Relaxed crystal structures

ZrTa2C3 (C2/m), relaxed in r2SCAN:
{"group": "C2/m", "cell": {"a": 5.549, "b": 9.614, "c": 5.565, "beta": 109.39}, "sites": [["Zr", "4g", 0, 0.3334, 0], ["Ta", "2a", 0, 0, 0], ["Ta", "2d", 0, 0.5, 0.5], ["Ta", "4h", 0, 0.1678, 0.5], ["C", "4i", 0.2404, 0, 0.7392], ["C", "8j", 0.2504, 0.3364, 0.7418]]}

Ta2NbC3 (P-3m1), relaxed in r2SCAN:
{"group": "P-3m1", "cell": {"a": 3.16, "c": 7.743}, "sites": [["Nb", "1a", 0, 0, 0], ["Ta", "2d", "1/3", "2/3", 0.3323], ["C", "2d", "1/3", "2/3", 0.8303], ["C", "1b", 0, 0, 0.5]]}

HfTa3C4 (P2/c), relaxed in r2SCAN:
{"group": "P2/c", "cell": {"a": 5.514, "b": 6.367, "c": 5.509, "beta": 109.44}, "sites": [["Hf", "2e", 0, 0.1257, 0.25], ["Ta", "2e", 0, 0.6233, 0.25], ["Ta", "2f", 0.5, 0.3761, 0.25], ["Ta", "2f", 0.5, 0.8728, 0.25], ["C", "4g", 0.2555, 0.1276, 0.0009], ["C", "4g", 0.2537, 0.6228, 0.0019]]}
